Relaxed surfaces of LiAsTeO6 (P42nm)

Miller indices refer to the conventional cell with roughly a = 4.5 Å, c = 8.9 Å. A slab's termination, or an adsorbate's site, needn't be the most stable one. Unless it was free, the lattice is the bulk crystal's, which may come from another functional.

A (100) slab (6 As, 6 Li, 36 O and 6 Te atoms), relaxed in r2SCAN:
54
Lattice="4.5098 0 0 0 8.6621 0 0 0 27.4143" pbc="T T F"
O 0.464 7.04 6.821
O 0.456 1.819 6.872
O 1.019 4.34 7.274
Li 4.354 0.12 7.557
As 0.187 2.894 8.072
Te 0.123 5.822 8.09
O 3.571 4.256 8.654
O 3.522 1.574 8.834
O 3.409 7.115 8.868
O 1.279 2.857 9.46
O 1.319 5.861 9.549
O 1.397 8.59 9.497
Te 2.319 1.45 10.298
Li 2.336 4.34 10.331
As 2.3 7.202 10.329
O 3.248 5.863 11.142
O 3.188 8.585 11.127
O 3.298 2.843 11.207
O 0.984 1.526 11.725
O 1.05 7.176 11.704
O 0.931 4.269 11.762
Li 0.062 0.01 12.579
As 0.056 2.852 12.565
Te 0.057 5.798 12.585
O 3.651 1.524 13.411
O 3.698 4.263 13.392
O 3.587 7.169 13.485
O 1.332 2.838 13.929
O 1.396 5.855 14.003
O 1.443 8.594 14.023
Te 2.312 1.467 14.829
Li 2.317 4.341 14.835
As 2.311 7.183 14.849
O 3.305 2.845 15.711
O 3.239 5.857 15.689
O 3.186 8.601 15.652
O 1.043 7.174 16.207
O 0.993 1.532 16.273
O 0.933 4.253 16.288
Li 0.081 0.008 17.083
As 0.045 2.871 17.086
Te 0.064 5.781 17.116
O 3.574 1.53 17.865
O 3.652 4.259 17.917
O 3.534 7.188 17.954
O 1.154 2.784 18.546
O 1.267 5.905 18.58
O 1.316 8.587 18.76
Te 2.378 1.491 19.325
As 2.442 7.225 19.342
Li 2.099 4.451 19.858
O 3.273 0.009 20.14
O 2.711 6.15 20.542
O 2.719 2.709 20.593

A (001) slab (8 As, 8 Li, 48 O and 8 Te atoms), relaxed in r2SCAN with the first 42 atoms held:
72
Lattice="4.5098 0 0 0 9.0197 0 0 0 31.6603" pbc="T T F"
O 0.843 0.843 11.461
Li 2.255 2.255 11.537
O 3.667 3.667 11.461
O 0.843 5.353 11.461
Li 2.255 6.765 11.537
O 3.667 8.176 11.461
Te 0 0 12.993
Te 0 4.51 12.993
O 3.134 1.375 13.053
O 1.375 3.134 13.053
O 3.134 5.885 13.053
O 1.375 7.644 13.053
O 0.94 0.94 14.368
As 2.255 2.255 14.382
O 3.57 3.57 14.368
O 0.94 5.45 14.368
As 2.255 6.765 14.382
O 3.57 8.08 14.368
O 3.098 1.412 15.792
O 1.412 3.098 15.792
O 3.098 5.921 15.792
O 1.412 7.608 15.792
Li 0 0 15.868
Li 0 4.51 15.868
Te 2.255 2.255 17.324
Te 2.255 6.765 17.324
O 0.88 0.88 17.384
O 3.63 3.63 17.384
O 0.88 5.389 17.384
O 3.63 8.14 17.384
As 0 0 18.713
O 3.195 1.315 18.699
O 1.315 3.195 18.699
As 0 4.51 18.713
O 3.195 5.825 18.699
O 1.315 7.705 18.699
O 0.843 0.843 20.123
O 3.667 3.667 20.123
O 0.843 5.353 20.123
O 3.667 8.176 20.123
Li 2.255 2.255 20.199
Li 2.255 6.765 20.199
O 2.06 2.582 6.947
O 2.742 6.21 7.049
Li 4.041 4.73 7.146
O 0.865 0.875 8.699
Te 2.211 2.268 8.7
O 3.655 3.643 8.724
O 0.831 5.401 8.693
Te 2.309 6.723 8.725
O 3.618 8.148 8.698
As 4.502 0.006 10.03
O 3.196 1.33 10.023
O 1.299 7.692 10.013
O 1.329 3.226 10.06
As 0.002 4.508 10.071
O 3.179 5.798 10.096
Te 0 0 21.673
O 3.199 1.431 21.653
O 1.342 3.094 21.74
Te 0 4.51 21.696
O 3.167 5.926 21.74
O 1.31 7.589 21.654
O 1.009 0.869 23.003
As 2.338 2.244 22.963
O 3.533 3.62 23.036
O 0.975 5.4 23.036
As 2.171 6.774 22.963
O 3.501 8.152 23.003
O 2.552 1.9 24.555
O 1.964 7.116 24.556
Li 2.279 9.015 24.642

A (110) slab (8 As, 8 Li, 48 O and 8 Te atoms), relaxed in r2SCAN:
72
Lattice="6.3779 0 0 0 8.6621 0 0 0 26.4851" pbc="T T F"
O 0 2.827 6.995
O 0 8.654 7.044
O 0 5.975 7.064
Li 0 4.404 8.015
Te 0 1.53 8.224
As 0 7.208 8.152
O 2.017 1.599 8.319
O 4.361 1.599 8.319
O 1.958 7.181 8.283
O 4.42 7.181 8.283
O 2.009 4.267 8.385
O 4.369 4.267 8.385
Li 3.189 0.047 8.48
Te 3.189 5.812 8.622
As 3.189 2.855 8.676
O 0 8.607 9.428
O 0 5.9 9.65
O 0 2.798 9.75
O 3.189 2.876 10.407
O 3.189 5.83 10.481
O 3.189 8.607 10.51
Li 0 0.01 11.445
As 0 2.855 11.548
Te 0 5.801 11.544
O 1.259 1.514 11.63
O 5.119 1.514 11.63
O 1.196 4.261 11.616
O 5.182 4.261 11.616
O 1.35 7.185 11.635
O 5.028 7.185 11.635
Te 3.189 1.448 11.742
Li 3.189 4.342 11.806
As 3.189 7.201 11.751
O 3.189 8.593 12.926
O 3.189 2.833 13.032
O 3.189 5.87 12.96
O 0 2.833 13.453
O 0 5.87 13.525
O 0 8.593 13.559
Te 0 1.448 14.743
Li 0 4.342 14.679
As 0 7.201 14.734
O 1.93 1.514 14.855
O 4.448 1.514 14.855
As 3.189 2.855 14.937
O 1.993 4.261 14.869
O 4.385 4.261 14.869
Te 3.189 5.801 14.942
O 1.839 7.185 14.85
O 4.539 7.185 14.85
Li 3.189 0.01 15.04
O 0 5.83 16.004
O 0 8.607 15.975
O 0 2.876 16.078
O 3.189 2.798 16.735
O 3.189 5.9 16.835
O 3.189 8.607 17.057
As 0 2.855 17.809
Te 0 5.812 17.863
Li 0 0.047 18.005
O 1.18 4.267 18.101
O 5.198 4.267 18.101
O 1.172 1.599 18.167
O 5.206 1.599 18.167
O 1.231 7.181 18.202
O 5.147 7.181 18.202
Te 3.189 1.53 18.261
As 3.189 7.208 18.333
Li 3.189 4.404 18.471
O 3.189 5.975 19.422
O 3.189 8.654 19.441
O 3.189 2.827 19.49

A (210) slab (12 As, 12 Li, 72 O and 12 Te atoms), relaxed in r2SCAN with the first 40 atoms held:
108
Lattice="8.6621 0 0 0 10.0843 0 0 0 26.3774" pbc="T T F"
O 7.188 2.773 11.137
O 1.541 2.854 11.164
O 4.28 2.902 11.18
O 2.857 7.479 11.305
O 8.611 7.436 11.434
O 5.873 7.452 11.385
Li 0.025 4.034 11.557
As 2.87 4.034 11.557
Te 5.812 4.034 11.557
O 5.873 0.615 11.729
O 8.611 0.631 11.68
O 2.857 0.588 11.81
O 4.28 5.165 11.934
O 1.541 5.214 11.95
O 7.188 5.295 11.977
Te 1.481 7.059 12.566
Li 4.356 7.059 12.566
As 7.201 7.059 12.566
O 7.188 8.823 13.154
O 1.541 8.904 13.181
O 4.28 8.953 13.197
O 2.857 3.446 13.321
O 5.873 3.419 13.402
O 8.611 3.402 13.451
Li 0.025 0 13.574
As 2.87 0 13.574
Te 5.812 0 13.574
O 5.873 6.666 13.746
O 8.611 6.682 13.697
O 2.857 6.639 13.826
O 4.28 1.131 13.951
O 1.541 1.18 13.967
O 7.188 1.261 13.994
Te 1.481 3.025 14.582
Li 4.356 3.025 14.582
As 7.201 3.025 14.582
O 7.188 4.79 15.17
O 1.541 4.871 15.197
O 4.28 4.919 15.214
O 2.857 9.496 15.338
O 6.342 5.239 6.039
O 1.946 1.057 6.675
O 7.001 1.169 6.654
Li 0.099 1.149 7.133
O 5.978 5.063 7.215
O 2.856 5.426 7.256
O 8.59 5.496 7.416
Te 5.489 0.675 7.476
O 4.118 2.823 7.469
As 2.603 2.174 7.665
O 5.952 8.877 7.83
O 1.301 3.272 7.919
O 2.946 8.682 7.889
Li 4.314 4.677 8.316
Te 1.563 5.144 8.463
As 7.36 5.281 8.693
O 7.186 6.966 9.033
O 1.504 6.922 9.205
O 4.35 6.932 9.204
O 2.815 1.446 9.289
O 5.921 1.366 9.302
O 8.609 1.364 9.38
As 2.871 8.094 9.493
O 5.963 4.599 9.624
Li 0.047 8.11 9.645
Te 5.76 8.158 9.591
O 0.004 4.739 9.711
O 2.869 4.555 9.797
O 1.513 9.279 9.945
O 7.229 9.319 10.03
O 4.276 9.245 10.064
As 7.201 0.992 10.532
Te 1.461 1.004 10.573
Li 4.364 1.043 10.598
O 5.928 9.561 15.467
As 2.863 6.088 15.577
Te 5.788 6.061 15.555
O 8.602 9.522 15.636
Li 0.05 5.962 15.74
O 8.614 2.65 15.758
O 5.873 2.65 15.793
O 2.881 2.652 15.887
O 1.517 7.202 15.945
O 4.297 7.22 15.901
O 7.247 7.231 15.928
As 7.208 8.861 16.725
Te 1.522 9.014 16.715
Li 4.396 8.979 16.808
O 2.969 5.473 17.269
O 4.268 0.857 17.414
O 5.812 5.482 17.412
O 1.594 0.91 17.45
As 2.893 2.07 17.542
Te 5.819 2.049 17.564
O 8.646 5.244 17.628
O 7.177 0.84 17.669
Li 0.087 2.124 17.781
O 5.98 8.533 17.819
O 8.638 8.587 17.833
O 2.799 8.577 17.914
O 4.363 3.114 18.143
O 7.064 3.258 18.419
As 7.202 5.069 18.397
O 1.917 3.133 18.523
Te 2.213 5.243 18.957
Li 5.237 6.798 19.125
O 3.759 5.603 19.803
O 6.848 5.744 19.827
